Relaxed surfaces of Ta2Re2V (P4/mmm)

Miller indices refer to the conventional cell with roughly a = 3.1 Å, c = 15.8 Å. A slab's termination, or an adsorbate's site, needn't be the most stable one. Unless it was free, the lattice is the bulk crystal's, which may come from another functional.

A (110) slab (20 Re, 20 Ta and 10 V atoms), relaxed in r2SCAN:
50
Lattice="4.4463 0 0 0 15.7873 0 0 0 23.7926" pbc="T T F"
Ta 2.223 4.741 7.433
Ta 2.223 7.894 7.401
Ta 2.223 11.046 7.433
Ta 0 0 7.451
Re 0 6.265 7.509
Re 0 9.523 7.509
Re 2.223 1.667 7.63
V 0 3.002 7.598
V 0 12.785 7.598
Re 2.223 14.121 7.63
Re 2.223 6.284 9.648
Ta 0 7.894 9.628
Re 2.223 9.503 9.648
Ta 2.223 0 9.684
Re 0 1.617 9.698
V 2.223 3.075 9.684
Ta 0 4.71 9.656
Ta 0 11.077 9.656
V 2.223 12.712 9.684
Re 0 14.17 9.698
Ta 0 0 11.896
Re 2.223 1.629 11.896
V 0 3.077 11.896
Ta 2.223 4.711 11.896
Re 0 6.291 11.896
Ta 2.223 7.894 11.896
Re 0 9.496 11.896
Ta 2.223 11.077 11.896
V 0 12.71 11.896
Re 2.223 14.158 11.896
Ta 2.223 0 14.109
Re 0 1.617 14.095
V 2.223 3.075 14.108
Ta 0 4.71 14.137
Re 2.223 6.284 14.144
Re 2.223 9.503 14.144
Ta 0 11.077 14.137
V 2.223 12.712 14.108
Re 0 14.17 14.095
Ta 0 7.894 14.165
Re 2.223 1.667 16.163
V 0 3.002 16.194
V 0 12.785 16.194
Re 2.223 14.121 16.163
Ta 0 0 16.341
Re 0 6.265 16.284
Re 0 9.523 16.284
Ta 2.223 4.741 16.36
Ta 2.223 7.894 16.391
Ta 2.223 11.046 16.36

A (001) slab (4 Re, 4 Ta and 2 V atoms), relaxed in r2SCAN with the first 4 atoms held:
10
Lattice="3.144 0 0 0 3.144 0 0 0 29.0493" pbc="T T F"
Re 1.572 1.572 12.131
V 0 0 13.568
Ta 1.572 1.572 15.206
Re 0 0 16.788
V 0 0 7.575
Re 1.572 1.572 8.861
Ta 0 0 10.509
Ta 1.572 1.572 18.399
Re 0 0 20.04
Ta 1.572 1.572 21.519

A (105) slab (20 Re, 20 Ta and 10 V atoms), relaxed in r2SCAN:
50
Lattice="3.144 0 0 0 22.2791 0 0 0 23.9503" pbc="T T F"
Ta 1.572 4.446 7.506
Ta 1.572 8.964 7.471
Ta 1.572 13.406 7.504
V 0 2.03 7.578
Re 0 6.699 7.567
Re 0 11.253 7.599
Ta 0 20.06 7.552
Re 1.572 0.028 7.742
V 0 15.695 7.696
Re 1.572 17.808 7.671
Re 0 4.438 9.701
Ta 1.572 6.711 9.688
Re 0 8.978 9.712
Ta 1.572 11.206 9.72
Re 1.572 15.563 9.728
Ta 1.572 2.216 9.764
V 0 13.468 9.775
Ta 0 17.854 9.78
Re 1.572 20.104 9.821
V 0 22.211 9.755
Ta 1.572 8.974 11.941
Re 1.572 13.358 11.909
Re 0 2.226 11.988
Ta 1.572 4.484 11.975
Re 0 6.742 11.962
V 0 11.243 11.991
Ta 0 15.624 11.975
Re 1.572 17.89 12.041
V 0 20.004 11.959
Ta 1.572 22.274 12.009
Re 1.572 11.144 14.129
Re 0 4.531 14.249
Ta 1.572 6.753 14.187
V 0 9.036 14.195
Ta 0 13.393 14.171
Re 1.572 15.685 14.223
V 0 17.779 14.175
Ta 1.572 20.041 14.231
Re 0 22.27 14.238
Ta 1.572 2.257 14.263
Re 1.572 8.94 16.208
Re 1.572 13.439 16.279
V 0 15.553 16.254
Re 0 2.269 16.383
Ta 1.572 4.523 16.444
V 0 6.939 16.372
Ta 0 11.188 16.398
Ta 1.572 17.841 16.446
Re 0 19.995 16.352
Ta 1.572 0.004 16.479

A (111) slab (40 Re, 40 Ta and 20 V atoms), relaxed in r2SCAN:
100
Lattice="4.4463 0 0 0 31.8861 0 0 0 25.9071" pbc="T T F"
Ta 0 0.141 7.692
Re 2.223 1.672 7.939
Re 0 17.786 7.95
V 0 2.989 8.096
Ta 2.223 4.706 8.117
V 2.223 19.014 8.1
Ta 0 20.697 8.118
Re 0 6.179 8.398
Re 2.223 22.181 8.394
Ta 2.223 7.789 8.489
Ta 0 23.795 8.51
Re 0 9.381 8.811
Re 2.223 25.385 8.844
Ta 2.223 10.884 8.924
Ta 0 26.906 9.003
V 0 12.604 9.349
V 2.223 28.588 9.378
Re 2.223 13.918 9.526
Re 0 29.955 9.546
Ta 0 15.604 9.577
Ta 2.223 31.514 9.639
Re 2.223 17.24 9.854
Re 0 1.285 9.97
V 0 18.698 10.092
V 2.223 2.723 10.159
Ta 0 4.348 10.342
Ta 2.223 20.316 10.312
Re 2.223 5.904 10.523
Re 0 21.877 10.514
Ta 0 7.5 10.708
Ta 2.223 23.473 10.716
Re 2.223 9.087 10.929
Re 0 25.056 10.96
Ta 0 10.646 11.141
Ta 2.223 26.617 11.194
V 2.223 12.268 11.376
V 0 28.21 11.454
Re 0 13.703 11.597
Re 2.223 29.642 11.679
Ta 2.223 15.316 11.785
Ta 0 31.249 11.909
Re 0 16.917 12.023
Re 2.223 0.977 12.131
V 2.223 18.356 12.253
V 0 2.416 12.354
Ta 0 19.986 12.513
Ta 2.223 4.043 12.556
Re 2.223 21.553 12.734
Re 0 5.608 12.753
Ta 2.223 7.197 12.954
Ta 0 23.14 12.954
Re 0 8.785 13.154
Re 2.223 24.726 13.173
Ta 2.223 10.35 13.351
Ta 0 26.293 13.394
V 0 11.977 13.554
V 2.223 27.923 13.654
Re 2.223 13.416 13.776
Re 0 29.362 13.884
Ta 0 15.03 13.998
Ta 2.223 30.963 14.122
Re 2.223 16.637 14.228
Re 0 0.69 14.31
V 2.223 2.125 14.531
V 0 18.069 14.453
Ta 2.223 19.662 14.713
Ta 0 3.747 14.766
Re 0 21.223 14.947
Re 2.223 5.306 14.978
Ta 0 6.893 15.199
Ta 2.223 22.806 15.191
Re 2.223 8.489 15.384
Re 0 24.402 15.393
Ta 0 10.045 15.565
Ta 2.223 25.963 15.595
V 2.223 11.67 15.749
V 0 27.581 15.815
Re 0 13.108 15.937
Re 2.223 29.04 16.053
Ta 2.223 14.765 16.268
Ta 0 30.675 16.33
Re 2.223 0.475 16.381
Re 0 16.324 16.361
V 2.223 17.691 16.529
V 0 1.789 16.558
Ta 0 19.373 16.904
Ta 2.223 3.509 16.983
Re 0 5.012 17.096
Re 2.223 20.894 17.063
Ta 2.223 6.605 17.419
Ta 0 22.484 17.397
Re 0 8.214 17.509
Re 2.223 24.098 17.513
Ta 2.223 9.687 17.791
V 0 11.404 17.811
Ta 0 25.583 17.789
V 2.223 27.265 17.807
Re 2.223 12.721 17.968
Re 0 28.493 17.957
Ta 0 14.253 18.215

A (103) slab (16 Re, 16 Ta and 8 V atoms), relaxed in r2SCAN:
40
Lattice="3.144 0 0 0 18.3903 0 0 0 26.135" pbc="T T F"
V 0 10.851 7.727
Ta 1.572 8.692 7.996
Re 0 6.627 8.583
Re 1.572 15.751 8.833
Ta 1.572 4.389 8.981
Ta 0 13.663 8.995
Re 1.572 11.376 9.547
Re 0 2.258 9.61
Ta 1.572 0.072 9.999
V 0 9.307 10.177
Ta 1.572 7.099 10.651
V 0 16.179 10.681
Re 0 4.941 11.173
Re 1.572 14.119 11.244
Ta 1.572 2.739 11.693
Ta 0 11.943 11.73
Re 0 0.547 12.213
Re 1.572 9.744 12.228
V 0 7.698 12.836
Ta 1.572 16.802 12.8
Ta 1.572 5.466 13.335
V 0 14.57 13.299
Re 0 3.331 13.922
Re 1.572 12.524 13.907
Ta 1.572 1.139 14.442
Ta 0 10.325 14.405
Re 1.572 8.149 14.891
Re 0 17.327 14.962
V 0 6.089 15.454
Ta 1.572 15.169 15.484
V 0 12.961 15.958
Ta 1.572 3.805 16.136
Re 0 1.62 16.525
Re 1.572 10.892 16.588
Ta 0 8.605 17.14
Ta 1.572 17.879 17.154
Re 1.572 6.518 17.302
Re 0 15.641 17.552
Ta 1.572 13.576 18.139
V 0 11.417 18.408
